Relaxed structures from a DFT study of these cases:
- bis(ethylcyclopentadienyl)ruthenium adsorbed on a full inhibitor layer of 3-hexyne (bound by hexyne → C6H9* + ½ H2; 3.2 per nm²) on bare Ru(0001)
- the reaction Ru(EtCp)2 → C14H17Ru* + H* (by C-H scission; Ru(EtCp)2 = bis(ethylcyclopentadienyl)ruthenium) at a full inhibitor layer of 3-hexyne (bound by hexyne → C6H9* + ½ H2; 3.2 per nm²) on bare Ru(0001)
- bis(ethylcyclopentadienyl)ruthenium adsorbed on a full inhibitor layer of 3-hexyne (bound by hexyne → C6H9* + ½ H2; 3.2 per nm²), less one molecule per cell, on bare Ru(0001)
- the reaction Ru(EtCp)2 → C14H17Ru* + H* (by C-H scission; Ru(EtCp)2 = bis(ethylcyclopentadienyl)ruthenium) at a full inhibitor layer of 3-hexyne (bound by hexyne → C6H9* + ½ H2; 3.2 per nm²), less one molecule per cell, on bare Ru(0001)

They can include metastable forms and reference structures, such as a clean host or a free molecule. Learned potentials proposed many of the starting structures, and made any amorphous part.

A slab (C38H54Ru101), relaxed in r2SCAN+rVV10 with the first 50 atoms held:
193
Lattice="13.485 0 0 -6.7425 11.6784 0 0 0 30" pbc="T T F"
Ru 0 1.557 6
Ru 2.697 1.557 6
Ru 5.394 1.557 6
Ru 8.091 1.557 6
Ru 10.788 1.557 6
Ru -1.349 3.893 6
Ru 1.348 3.893 6
Ru 4.045 3.893 6
Ru 6.742 3.893 6
Ru 9.439 3.893 6
Ru -2.697 6.229 6
Ru 0 6.229 6
Ru 2.697 6.229 6
Ru 5.394 6.229 6
Ru 8.091 6.229 6
Ru -4.046 8.564 6
Ru -1.349 8.564 6
Ru 1.348 8.564 6
Ru 4.045 8.564 6
Ru 6.742 8.564 6
Ru -5.394 10.9 6
Ru -2.697 10.9 6
Ru 0 10.9 6
Ru 2.697 10.9 6
Ru 5.394 10.9 6
Ru 1.348 0.779 8.126
Ru 4.045 0.779 8.126
Ru 6.742 0.779 8.126
Ru 9.439 0.779 8.126
Ru 12.136 0.779 8.126
Ru 0 3.114 8.126
Ru 2.697 3.114 8.126
Ru 5.394 3.114 8.126
Ru 8.091 3.114 8.126
Ru 10.788 3.114 8.126
Ru -1.349 5.45 8.126
Ru 1.348 5.45 8.126
Ru 4.045 5.45 8.126
Ru 6.742 5.45 8.126
Ru 9.439 5.45 8.126
Ru -2.697 7.786 8.126
Ru 0 7.786 8.126
Ru 2.697 7.786 8.126
Ru 5.394 7.786 8.126
Ru 8.091 7.786 8.126
Ru -4.046 10.121 8.126
Ru -1.349 10.121 8.126
Ru 1.348 10.121 8.126
Ru 4.045 10.121 8.126
Ru 6.742 10.121 8.126
Ru 10.789 1.556 10.23
Ru -1.353 3.891 10.239
Ru 1.344 3.896 10.238
Ru 4.043 3.88 10.223
Ru 6.75 3.9 10.236
Ru 9.437 3.905 10.232
Ru 2.708 6.208 10.24
Ru -4.046 8.558 10.216
Ru -1.334 8.575 10.248
Ru 1.354 8.564 10.234
Ru 4.034 8.558 10.241
Ru 6.735 8.568 10.244
Ru -2.705 10.894 10.235
Ru -0.003 10.913 10.246
Ru 5.39 10.894 10.242
Ru -0.013 1.549 10.254
Ru 2.689 1.561 10.256
Ru 5.392 1.56 10.261
Ru 8.099 1.564 10.251
Ru -2.691 6.238 10.256
Ru -0.001 6.243 10.257
Ru 5.381 6.222 10.253
Ru 8.099 6.243 10.264
Ru -5.384 10.89 10.253
Ru 2.697 10.914 10.254
Ru 1.354 0.748 12.295
Ru 6.806 0.77 12.299
Ru 8.059 3.145 12.288
Ru 10.74 3.196 12.338
Ru -1.315 5.466 12.295
Ru 1.322 5.451 12.276
Ru 6.757 5.451 12.289
Ru 2.68 7.714 12.35
Ru 5.426 7.766 12.294
Ru 6.72 10.138 12.286
Ru -1.34 10.18 12.282
Ru 12.14 0.73 12.391
Ru 4.057 0.832 12.362
Ru 9.43 0.819 12.366
Ru 0.011 3.136 12.389
Ru 2.619 3.069 12.365
Ru 5.499 3.067 12.362
Ru 4.053 5.454 12.38
Ru 9.444 5.496 12.366
Ru -2.609 7.759 12.365
Ru -0.016 7.791 12.368
Ru 8.013 7.767 12.369
Ru -4.031 10.142 12.359
Ru 4.074 10.09 12.397
Ru 1.306 10.178 12.365
C 12.136 2.244 13.829
C 4.083 3.767 13.753
C -4.037 8.482 13.781
C 2.654 9.242 13.804
C 10.817 1.737 13.871
C 4.06 2.345 13.889
C -4.036 7.065 13.895
C 1.373 8.643 13.859
C -0.358 2.979 14.549
C 4.099 4.987 14.512
C -3.966 9.742 14.482
C 3.762 9.746 14.545
H -1.494 4.8 14.798
H 4.859 7.888 14.773
H 1.983 5.147 14.858
H 5.066 5.242 14.947
H -2.982 9.966 14.897
H 7.413 9.993 14.855
H 0.45 2.389 14.985
H 3.592 10.698 15.034
H 9.282 0.797 15.065
H 9.573 5.287 15.101
H -0.214 7.791 15.054
H 3.854 0.666 15.208
C 10.11 1.506 15.199
C 9.431 6.364 15.241
C 0.69 8.397 15.196
H 6.253 1.372 15.283
C 4.121 1.725 15.273
C -0.763 4.191 15.35
C 4.644 8.81 15.332
C -5.112 10.275 15.304
H -0.376 10.279 15.293
H -5.085 11.37 15.349
C 2.924 5.358 15.376
H 7.285 6.239 15.409
H 9.626 2.453 15.469
H 0.092 4.825 15.585
H 2.944 6.422 15.619
H 5.595 9.282 15.584
H -3.189 6.714 15.819
H 1.365 7.802 15.823
C 5.502 1.87 15.905
H 3.36 2.209 15.901
C 0.331 9.702 15.898
H 11.677 0.219 15.978
H 5.787 2.921 15.987
C 8.131 6.611 15.996
H 1.22 10.322 16.044
H 7.973 7.677 16.167
C 11.041 1.041 16.315
H -1.236 3.909 16.302
H 2.924 4.796 16.321
H 4.16 8.515 16.274
H -5.084 9.901 16.337
H 11.702 1.845 16.639
H -3.152 8.605 16.732
H 5.524 1.42 16.901
H -0.125 9.506 16.871
H 8.138 6.103 16.964
H -2.983 11.264 17.143
H 10.469 0.701 17.181
H -0.755 6.702 17.267
H 6.801 11.199 17.374
C -2.789 9.085 17.628
H 0.593 1.925 17.65
C -2.698 10.495 17.845
H 2.037 0.953 17.986
H 6.954 8.67 18.117
C 1.029 1.188 18.331
C -0.795 6.472 18.334
H -2.952 6.417 18.435
C -6.566 11.605 18.382
H -0.656 5.395 18.452
H 12.65 0.187 18.719
H 0.044 6.98 18.814
C -2.306 8.409 18.794
C -2.126 6.932 18.935
C 7.351 9.115 19.02
C -2.159 10.703 19.152
H 1.114 1.655 19.314
Ru -4.039 9.624 19.315
C -6.039 10.523 19.272
H -1.98 11.659 19.622
C -1.915 9.419 19.734
H -2.175 6.656 19.992
C 7.858 8.407 20.154
H 7.924 7.335 20.258
C -5.463 10.676 20.576
H -1.52 9.233 20.723
C -5.212 9.377 21.12
H -5.245 11.614 21.065
H -4.773 9.166 22.084

A slab (C24H36Ru100), relaxed in r2SCAN+rVV10 with the first 50 atoms held:
160
Lattice="13.485 0 0 -6.7425 11.6784 0 0 0 25" pbc="T T F"
Ru 0 1.557 6
Ru 2.697 1.557 6
Ru 5.394 1.557 6
Ru 8.091 1.557 6
Ru 10.788 1.557 6
Ru -1.349 3.893 6
Ru 1.348 3.893 6
Ru 4.045 3.893 6
Ru 6.742 3.893 6
Ru 9.439 3.893 6
Ru -2.697 6.229 6
Ru 0 6.229 6
Ru 2.697 6.229 6
Ru 5.394 6.229 6
Ru 8.091 6.229 6
Ru -4.046 8.564 6
Ru -1.349 8.564 6
Ru 1.348 8.564 6
Ru 4.045 8.564 6
Ru 6.742 8.564 6
Ru -5.394 10.9 6
Ru -2.697 10.9 6
Ru 0 10.9 6
Ru 2.697 10.9 6
Ru 5.394 10.9 6
Ru 1.348 0.779 8.126
Ru 4.045 0.779 8.126
Ru 6.742 0.779 8.126
Ru 9.439 0.779 8.126
Ru 12.136 0.779 8.126
Ru 0 3.114 8.126
Ru 2.697 3.114 8.126
Ru 5.394 3.114 8.126
Ru 8.091 3.114 8.126
Ru 10.788 3.114 8.126
Ru -1.349 5.45 8.126
Ru 1.348 5.45 8.126
Ru 4.045 5.45 8.126
Ru 6.742 5.45 8.126
Ru 9.439 5.45 8.126
Ru -2.697 7.786 8.126
Ru 0 7.786 8.126
Ru 2.697 7.786 8.126
Ru 5.394 7.786 8.126
Ru 8.091 7.786 8.126
Ru -4.046 10.121 8.126
Ru -1.349 10.121 8.126
Ru 1.348 10.121 8.126
Ru 4.045 10.121 8.126
Ru 6.742 10.121 8.126
Ru 10.788 1.556 10.23
Ru -1.355 3.89 10.239
Ru 1.343 3.897 10.237
Ru 4.044 3.88 10.223
Ru 6.751 3.9 10.237
Ru 9.437 3.905 10.228
Ru 2.709 6.207 10.238
Ru -4.047 8.56 10.216
Ru -1.336 8.576 10.25
Ru 1.353 8.564 10.233
Ru 4.033 8.559 10.24
Ru 6.734 8.57 10.245
Ru -2.706 10.893 10.237
Ru -0.003 10.914 10.247
Ru 5.39 10.895 10.242
Ru -0.012 1.548 10.253
Ru 2.69 1.559 10.256
Ru 5.392 1.559 10.262
Ru 8.099 1.564 10.252
Ru -2.692 6.236 10.257
Ru -0.001 6.243 10.255
Ru 5.381 6.222 10.253
Ru 8.101 6.241 10.262
Ru -5.383 10.89 10.255
Ru 2.697 10.915 10.254
Ru 1.355 0.746 12.298
Ru 6.808 0.773 12.3
Ru 8.062 3.147 12.288
Ru 10.737 3.197 12.339
Ru -1.313 5.465 12.295
Ru 1.324 5.453 12.274
Ru 6.757 5.452 12.288
Ru 2.677 7.714 12.348
Ru 5.424 7.768 12.293
Ru 6.72 10.141 12.287
Ru -1.341 10.183 12.284
Ru 12.143 0.73 12.391
Ru 4.058 0.832 12.366
Ru 9.432 0.821 12.368
Ru 0.012 3.136 12.386
Ru 2.618 3.068 12.362
Ru 5.498 3.068 12.362
Ru 4.054 5.454 12.377
Ru 9.447 5.506 12.372
Ru -2.603 7.754 12.363
Ru -0.015 7.793 12.365
Ru 8.01 7.766 12.356
Ru -4.032 10.143 12.375
Ru 4.074 10.091 12.397
Ru 1.306 10.178 12.362
C 12.134 2.261 13.822
C 4.08 3.765 13.752
C -4.032 8.463 13.756
C 2.654 9.235 13.802
C 10.825 1.729 13.871
C 4.055 2.343 13.891
C -4.055 7.041 13.901
C 1.369 8.646 13.859
C -0.363 2.997 14.544
C 4.085 4.988 14.509
C -3.964 9.692 14.504
C 3.764 9.731 14.544
H 4.87 7.873 14.728
H -1.475 4.836 14.755
H 1.964 5.135 14.824
H -2.983 9.899 14.936
H 7.416 9.927 14.879
H 0.438 2.407 14.992
H 5.046 5.249 14.955
H 3.598 10.676 15.048
H 9.315 0.774 15.083
H 7.393 5.588 15.142
H -0.162 7.721 15.074
H -0.51 10.215 15.147
H 3.822 0.68 15.236
C 10.14 1.488 15.208
C 0.683 8.409 15.197
H 6.242 1.318 15.26
C 4.119 1.732 15.279
C -0.774 4.216 15.332
H 9.852 5.469 15.31
C 9.367 6.448 15.298
C 4.648 8.781 15.31
C 2.898 5.362 15.352
C -5.114 10.159 15.361
H 9.655 2.431 15.49
H -5.078 11.241 15.512
H 0.083 4.836 15.596
H 2.905 6.429 15.577
H 5.594 9.251 15.579
H 7.392 7.251 15.737
C 7.927 6.299 15.784
C 0.197 9.715 15.818
C 5.515 1.847 15.885
H 3.386 2.245 15.915
H 5.832 2.891 15.944
H 1.396 7.915 15.867
H 11.73 0.209 15.959
H -3.554 7.102 15.976
H 1.031 10.404 15.979
H 4.163 8.454 16.241
C 11.093 1.024 16.309
H -1.286 3.94 16.265
H 2.888 4.813 16.305
H -5.101 9.678 16.349
H 11.752 1.833 16.624
H 7.901 5.926 16.81
H -0.295 9.53 16.775
H 5.539 1.416 16.888
H 10.536 0.68 17.182

A slab (C38H54Ru101), relaxed in r2SCAN+rVV10 with the first 50 atoms held:
193
Lattice="13.485 0 0 -6.7425 11.6784 0 0 0 30" pbc="T T F"
Ru 0 1.557 6
Ru 2.697 1.557 6
Ru 5.394 1.557 6
Ru 8.091 1.557 6
Ru 10.788 1.557 6
Ru -1.349 3.893 6
Ru 1.348 3.893 6
Ru 4.045 3.893 6
Ru 6.742 3.893 6
Ru 9.439 3.893 6
Ru -2.697 6.229 6
Ru 0 6.229 6
Ru 2.697 6.229 6
Ru 5.394 6.229 6
Ru 8.091 6.229 6
Ru -4.046 8.564 6
Ru -1.349 8.564 6
Ru 1.348 8.564 6
Ru 4.045 8.564 6
Ru 6.742 8.564 6
Ru -5.394 10.9 6
Ru -2.697 10.9 6
Ru 0 10.9 6
Ru 2.697 10.9 6
Ru 5.394 10.9 6
Ru 1.348 0.779 8.126
Ru 4.045 0.779 8.126
Ru 6.742 0.779 8.126
Ru 9.439 0.779 8.126
Ru 12.136 0.779 8.126
Ru 0 3.114 8.126
Ru 2.697 3.114 8.126
Ru 5.394 3.114 8.126
Ru 8.091 3.114 8.126
Ru 10.788 3.114 8.126
Ru -1.349 5.45 8.126
Ru 1.348 5.45 8.126
Ru 4.045 5.45 8.126
Ru 6.742 5.45 8.126
Ru 9.439 5.45 8.126
Ru -2.697 7.786 8.126
Ru 0 7.786 8.126
Ru 2.697 7.786 8.126
Ru 5.394 7.786 8.126
Ru 8.091 7.786 8.126
Ru -4.046 10.121 8.126
Ru -1.349 10.121 8.126
Ru 1.348 10.121 8.126
Ru 4.045 10.121 8.126
Ru 6.742 10.121 8.126
Ru -0.005 1.555 10.24
Ru 2.689 1.554 10.241
Ru 10.782 1.55 10.232
Ru -1.354 3.894 10.245
Ru 1.337 3.9 10.226
Ru 4.044 3.883 10.212
Ru 6.75 3.896 10.247
Ru 9.429 3.905 10.243
Ru 2.71 6.208 10.235
Ru -4.046 8.561 10.216
Ru -1.329 8.579 10.241
Ru 1.355 8.563 10.229
Ru 4.037 8.557 10.237
Ru 6.736 8.567 10.248
Ru -2.704 10.895 10.233
Ru 0.002 10.913 10.232
Ru 5.393 10.893 10.243
Ru 5.398 1.562 10.259
Ru 8.099 1.565 10.255
Ru -2.694 6.241 10.273
Ru -0.004 6.243 10.255
Ru 5.386 6.224 10.261
Ru 8.099 6.236 10.267
Ru -5.384 10.89 10.254
Ru 2.695 10.916 10.258
Ru 6.799 0.726 12.303
Ru 1.349 0.756 12.286
Ru 4.039 0.819 12.346
Ru 2.624 3.077 12.332
Ru 10.758 3.141 12.334
Ru -1.312 5.48 12.298
Ru 1.322 5.451 12.269
Ru 6.745 5.473 12.297
Ru 2.676 7.716 12.33
Ru 5.427 7.77 12.297
Ru 6.723 10.135 12.285
Ru -1.341 10.185 12.272
Ru 12.161 0.723 12.363
Ru 9.477 0.82 12.383
Ru 5.398 3.076 12.38
Ru 0.011 3.151 12.381
Ru 8.114 3.188 12.416
Ru 4.042 5.466 12.376
Ru 9.459 5.532 12.373
Ru -2.598 7.776 12.364
Ru -0.012 7.792 12.366
Ru 8.012 7.76 12.37
Ru 4.072 10.09 12.387
Ru -4.044 10.157 12.358
Ru 1.306 10.177 12.367
H 6.747 2.316 13.273
C -1.328 2.303 13.794
C 3.967 3.836 13.765
C -4.052 8.536 13.755
C 2.638 9.243 13.77
C 10.935 1.603 13.921
C 3.976 2.412 13.906
C -3.992 7.123 13.915
C 1.373 8.6 13.862
C -0.346 3.029 14.536
C 3.931 5.055 14.518
C 3.745 9.709 14.529
C -4.072 9.779 14.487
C 8.299 3.376 14.562
H 1.788 5.236 14.691
H 4.823 7.832 14.727
H 9.302 3.741 14.794
H -1.518 4.819 14.79
H 7.282 9.884 14.76
H 5.125 0.065 14.919
H 8.268 2.333 14.886
H 0.454 2.44 14.986
H 4.858 5.336 15.017
H -3.129 10.061 14.955
H 3.588 10.649 15.037
H 6.262 3.797 15.11
H 7.288 5.218 15.092
H -0.943 9.591 15.054
H 9.619 0.649 15.35
C 10.514 1.277 15.35
C 3.942 1.827 15.307
C 2.693 5.42 15.287
H 9.709 5.486 15.278
C 9.614 6.57 15.319
H 0.26 7.419 15.282
C 0.813 8.361 15.258
C 4.599 8.744 15.302
C -5.285 10.181 15.283
H 3.002 1.276 15.413
C -0.811 4.202 15.361
C 7.264 4.153 15.36
H -5.329 11.265 15.426
H 6.063 1.413 15.542
H -1.77 7.022 15.487
C 5.103 0.897 15.627
H 2.702 6.473 15.563
H 5.54 9.206 15.596
H 5.435 11.57 15.581
H 0.013 4.839 15.68
C -0.075 9.508 15.716
H 0.463 10.458 15.676
H 10.206 2.208 15.835
H 8.683 6.774 15.863
H 3.908 2.654 16.028
H 1.653 8.258 15.955
C -2.681 7.15 16.075
C 11.639 0.639 16.168
H 2.599 4.823 16.207
H 4.097 8.427 16.227
H -1.339 3.863 16.265
H -2.807 8.217 16.26
H -5.301 9.709 16.276
H 12.363 1.39 16.485
H 5.018 0.497 16.641
H -0.43 9.343 16.736
C 7.468 3.947 16.838
H 6.592 7.597 16.754
H -2.55 6.65 17.038
H 11.237 0.159 17.063
H 9.53 4.731 17.271
H 5.567 2.928 17.426
C 8.635 4.242 17.623
H 4.355 6.333 17.592
C 6.547 3.278 17.711
C 6.391 7.26 17.761
H -4.53 8.147 17.822
C 5.207 6.592 18.203
Ru 6.917 5.279 18.473
C 7.282 7.4 18.874
C 8.595 8.116 18.854
C 7.127 3.174 19.01
C 8.423 3.771 18.955
H -5.056 9.161 19.15
H -3.64 6.464 19.46
C 5.361 6.312 19.596
C -3.822 7.501 19.748
H -2.884 8.055 19.671
H 9.119 3.852 19.776
H 6.669 2.727 19.879
C 6.635 6.81 20.007
H 4.642 5.808 20.225
H -4.126 7.507 20.796
H 7.042 6.744 21.004

A slab (C38H54Ru101), relaxed in r2SCAN+rVV10 with the first 50 atoms held:
193
Lattice="13.485 0 0 -6.7425 11.6784 0 0 0 30" pbc="T T F"
Ru 0 1.557 6
Ru 2.697 1.557 6
Ru 5.394 1.557 6
Ru 8.091 1.557 6
Ru 10.788 1.557 6
Ru -1.349 3.893 6
Ru 1.348 3.893 6
Ru 4.045 3.893 6
Ru 6.742 3.893 6
Ru 9.439 3.893 6
Ru -2.697 6.229 6
Ru 0 6.229 6
Ru 2.697 6.229 6
Ru 5.394 6.229 6
Ru 8.091 6.229 6
Ru -4.046 8.564 6
Ru -1.349 8.564 6
Ru 1.348 8.564 6
Ru 4.045 8.564 6
Ru 6.742 8.564 6
Ru -5.394 10.9 6
Ru -2.697 10.9 6
Ru 0 10.9 6
Ru 2.697 10.9 6
Ru 5.394 10.9 6
Ru 1.348 0.779 8.126
Ru 4.045 0.779 8.126
Ru 6.742 0.779 8.126
Ru 9.439 0.779 8.126
Ru 12.136 0.779 8.126
Ru 0 3.114 8.126
Ru 2.697 3.114 8.126
Ru 5.394 3.114 8.126
Ru 8.091 3.114 8.126
Ru 10.788 3.114 8.126
Ru -1.349 5.45 8.126
Ru 1.348 5.45 8.126
Ru 4.045 5.45 8.126
Ru 6.742 5.45 8.126
Ru 9.439 5.45 8.126
Ru -2.697 7.786 8.126
Ru 0 7.786 8.126
Ru 2.697 7.786 8.126
Ru 5.394 7.786 8.126
Ru 8.091 7.786 8.126
Ru -4.046 10.121 8.126
Ru -1.349 10.121 8.126
Ru 1.348 10.121 8.126
Ru 4.045 10.121 8.126
Ru 6.742 10.121 8.126
Ru -0.006 1.552 10.243
Ru 2.688 1.555 10.247
Ru 8.1 1.57 10.25
Ru 10.787 1.555 10.225
Ru -1.355 3.892 10.247
Ru 1.338 3.897 10.233
Ru 4.044 3.881 10.223
Ru 6.754 3.899 10.238
Ru 9.433 3.903 10.241
Ru 2.709 6.206 10.228
Ru -4.049 8.56 10.217
Ru -1.334 8.58 10.24
Ru 1.351 8.566 10.229
Ru 4.035 8.555 10.24
Ru 6.737 8.565 10.246
Ru -2.706 10.892 10.234
Ru 5.391 10.89 10.242
Ru 5.392 1.568 10.251
Ru -2.693 6.238 10.266
Ru -0.003 6.245 10.257
Ru 5.383 6.226 10.26
Ru 8.099 6.238 10.266
Ru -5.383 10.888 10.254
Ru 0.004 10.915 10.259
Ru 2.7 10.912 10.256
Ru 1.35 0.748 12.291
Ru 4.051 0.833 12.346
Ru 6.771 0.784 12.299
Ru 2.617 3.065 12.338
Ru 10.755 3.146 12.341
Ru -1.316 5.474 12.296
Ru 1.321 5.454 12.272
Ru 6.744 5.462 12.292
Ru 2.657 7.715 12.337
Ru 5.426 7.766 12.298
Ru 6.722 10.132 12.285
Ru -1.357 10.178 12.279
Ru 12.151 0.717 12.364
Ru 9.478 0.836 12.378
Ru 0.009 3.146 12.382
Ru 5.45 3.072 12.351
Ru 8.071 3.165 12.37
Ru 4.038 5.457 12.366
Ru 9.462 5.524 12.364
Ru -2.601 7.768 12.358
Ru -0.019 7.79 12.365
Ru 8.011 7.759 12.372
Ru 1.306 10.15 12.391
Ru 4.081 10.08 12.386
Ru -4.041 10.153 12.367
H 8.095 0.008 13.411
C 4.016 3.788 13.749
C 12.164 2.266 13.797
C -4.037 8.508 13.759
C 2.662 9.139 13.811
C 10.918 1.609 13.931
C 4.018 2.365 13.905
C -4.006 7.092 13.905
C 1.344 8.641 13.888
C -0.337 2.992 14.537
C 8.108 3.221 14.515
C 3.956 5.019 14.493
C -4.026 9.747 14.495
C 3.774 9.682 14.516
H 1.812 5.162 14.703
H 4.914 7.844 14.732
H 8.03 2.169 14.803
H 9.129 3.53 14.752
H 7.339 9.876 14.818
H -1.608 4.691 14.854
H -3.066 10.005 14.944
H -1.636 11.657 14.945
H 0.476 2.408 14.967
H 4.88 5.326 14.98
H -0.448 8.379 15.019
H 3.578 10.621 15.017
H 7.195 5.1 15.085
H 6.113 3.721 15.151
H 9.608 5.412 15.225
C 0.624 8.463 15.215
C 3.964 1.781 15.308
C 2.724 5.371 15.279
C 9.564 6.501 15.296
C 4.659 8.753 15.301
C -5.215 10.157 15.324
H 9.61 0.662 15.372
H 3.011 1.251 15.412
C 10.502 1.292 15.366
C 7.137 4.035 15.354
C -0.808 4.152 15.376
H 6.075 1.322 15.536
H 2.726 6.433 15.534
H -1.796 6.799 15.526
H -5.243 11.24 15.478
C 5.106 0.826 15.636
H -0.011 4.861 15.599
H 5.585 9.243 15.597
H 5.414 11.577 15.606
H 0.925 7.509 15.66
H 0.634 10.571 15.715
H 10.193 2.226 15.845
H 8.636 6.731 15.835
H 3.946 2.608 16.029
C -2.714 7.009 16.077
C 11.625 0.655 16.188
H 2.658 4.793 16.213
H -2.77 8.088 16.236
H 4.158 8.422 16.222
C 0.87 9.614 16.187
H -1.22 3.803 16.335
H -5.211 9.676 16.313
H 12.357 1.4 16.498
H 1.91 9.645 16.516
H 5.019 0.449 16.659
C 7.391 3.834 16.825
H 6.613 7.528 16.772
H 11.22 0.185 17.087
H -2.652 6.524 17.055
H 0.238 9.502 17.071
H 9.472 4.612 17.181
H 5.503 2.836 17.491
C 8.586 4.132 17.568
H 4.361 6.274 17.587
C 6.496 3.181 17.737
C 6.407 7.176 17.773
H -4.513 8.057 17.852
C 5.214 6.515 18.204
Ru 6.906 5.182 18.465
C 8.416 3.677 18.913
C 7.299 7.29 18.89
C 8.619 7.993 18.885
C 7.119 3.087 19.018
H -5.018 9.028 19.219
H -3.625 6.309 19.42
C 5.361 6.215 19.594
H 9.14 3.766 19.709
C -3.797 7.336 19.749
H -2.856 7.886 19.689
H 6.686 2.658 19.908
C 6.642 6.691 20.015
H 4.637 5.708 20.214
H -4.096 7.302 20.798
H 7.049 6.603 21.011

A slab (C24H36Ru100), relaxed in r2SCAN+rVV10 with the first 50 atoms held:
160
Lattice="13.485 0 0 -6.7425 11.6784 0 0 0 25" pbc="T T F"
Ru 0 1.557 6
Ru 2.697 1.557 6
Ru 5.394 1.557 6
Ru 8.091 1.557 6
Ru 10.788 1.557 6
Ru -1.349 3.893 6
Ru 1.348 3.893 6
Ru 4.045 3.893 6
Ru 6.742 3.893 6
Ru 9.439 3.893 6
Ru -2.697 6.229 6
Ru 0 6.229 6
Ru 2.697 6.229 6
Ru 5.394 6.229 6
Ru 8.091 6.229 6
Ru -4.046 8.564 6
Ru -1.349 8.564 6
Ru 1.348 8.564 6
Ru 4.045 8.564 6
Ru 6.742 8.564 6
Ru -5.394 10.9 6
Ru -2.697 10.9 6
Ru 0 10.9 6
Ru 2.697 10.9 6
Ru 5.394 10.9 6
Ru 1.348 0.779 8.126
Ru 4.045 0.779 8.126
Ru 6.742 0.779 8.126
Ru 9.439 0.779 8.126
Ru 12.136 0.779 8.126
Ru 0 3.114 8.126
Ru 2.697 3.114 8.126
Ru 5.394 3.114 8.126
Ru 8.091 3.114 8.126
Ru 10.788 3.114 8.126
Ru -1.349 5.45 8.126
Ru 1.348 5.45 8.126
Ru 4.045 5.45 8.126
Ru 6.742 5.45 8.126
Ru 9.439 5.45 8.126
Ru -2.697 7.786 8.126
Ru 0 7.786 8.126
Ru 2.697 7.786 8.126
Ru 5.394 7.786 8.126
Ru 8.091 7.786 8.126
Ru -4.046 10.121 8.126
Ru -1.349 10.121 8.126
Ru 1.348 10.121 8.126
Ru 4.045 10.121 8.126
Ru 6.742 10.121 8.126
Ru 10.788 1.556 10.23
Ru -1.354 3.891 10.239
Ru 1.343 3.897 10.237
Ru 4.044 3.88 10.221
Ru 6.751 3.9 10.238
Ru 9.437 3.906 10.232
Ru 2.708 6.208 10.239
Ru -4.046 8.56 10.217
Ru 1.354 8.564 10.232
Ru 4.034 8.559 10.239
Ru 6.734 8.569 10.242
Ru -2.704 10.893 10.236
Ru -0.003 10.913 10.246
Ru 5.391 10.894 10.24
Ru -0.012 1.549 10.252
Ru 2.689 1.559 10.256
Ru 5.391 1.559 10.261
Ru 8.099 1.564 10.251
Ru -2.693 6.237 10.258
Ru -0.002 6.242 10.255
Ru 5.381 6.222 10.253
Ru 8.1 6.242 10.265
Ru -1.335 8.577 10.251
Ru -5.384 10.89 10.255
Ru 2.697 10.915 10.253
Ru 1.353 0.747 12.296
Ru 6.806 0.771 12.3
Ru 8.062 3.147 12.288
Ru 10.741 3.191 12.337
Ru -1.317 5.466 12.295
Ru 1.321 5.453 12.275
Ru 6.755 5.452 12.289
Ru 2.679 7.714 12.349
Ru 5.427 7.766 12.293
Ru 6.722 10.137 12.285
Ru -1.337 10.18 12.284
Ru 12.14 0.73 12.389
Ru 4.057 0.834 12.365
Ru 9.431 0.82 12.367
Ru 0.011 3.137 12.386
Ru 2.618 3.068 12.361
Ru 5.5 3.066 12.362
Ru 4.052 5.453 12.376
Ru 9.441 5.504 12.378
Ru -2.598 7.757 12.37
Ru -0.013 7.792 12.364
Ru 8.013 7.765 12.362
Ru -4.037 10.147 12.37
Ru 4.076 10.091 12.397
Ru 1.307 10.174 12.361
C 4.084 3.764 13.749
C 12.145 2.237 13.827
C -4.013 8.48 13.766
C 2.656 9.248 13.798
C 10.825 1.732 13.874
C 4.053 2.342 13.89
C -4.065 7.064 13.903
C 1.381 8.638 13.862
C -0.356 2.981 14.546
C 4.093 4.986 14.506
C -3.989 9.724 14.495
C 3.766 9.738 14.545
H 4.866 7.879 14.739
H -1.58 4.73 14.805
H 1.973 5.115 14.842
H 7.383 9.915 14.842
H 5.057 5.249 14.943
H -3.017 9.972 14.925
H 0.459 2.403 14.982
H 3.605 10.687 15.045
H 9.311 0.774 15.08
H -0.081 7.656 15.114
H -0.596 10.118 15.113
H 3.803 0.686 15.241
C 10.133 1.49 15.208
H 9.463 5.342 15.193
C 0.716 8.4 15.21
H 6.226 1.294 15.277
C 4.109 1.735 15.28
C -0.784 4.191 15.336
C 9.388 6.431 15.284
C 4.641 8.786 15.319
C -5.158 10.148 15.346
C 2.909 5.358 15.357
H 9.642 2.432 15.484
H 0.041 4.885 15.5
H -5.14 11.225 15.531
H 2.906 6.427 15.57
H 5.584 9.254 15.598
H 8.397 6.632 15.71
H -2.021 6.816 15.743
C 0.15 9.69 15.792
C 5.504 1.843 15.889
H 3.38 2.259 15.912
H 5.834 2.884 15.929
H 1.461 7.978 15.893
H 0.935 10.44 15.917
H 11.726 0.223 15.975
C -3.001 6.956 16.205
H 4.145 8.461 16.245
C 11.079 1.034 16.318
H -1.183 3.913 16.322
H 2.915 4.821 16.317
H -5.159 9.635 16.319
H -3.126 8.022 16.402
H 11.728 1.848 16.639
H -0.319 9.506 16.761
H 5.518 1.431 16.901
H 10.515 0.686 17.185
H -3.011 6.425 17.159
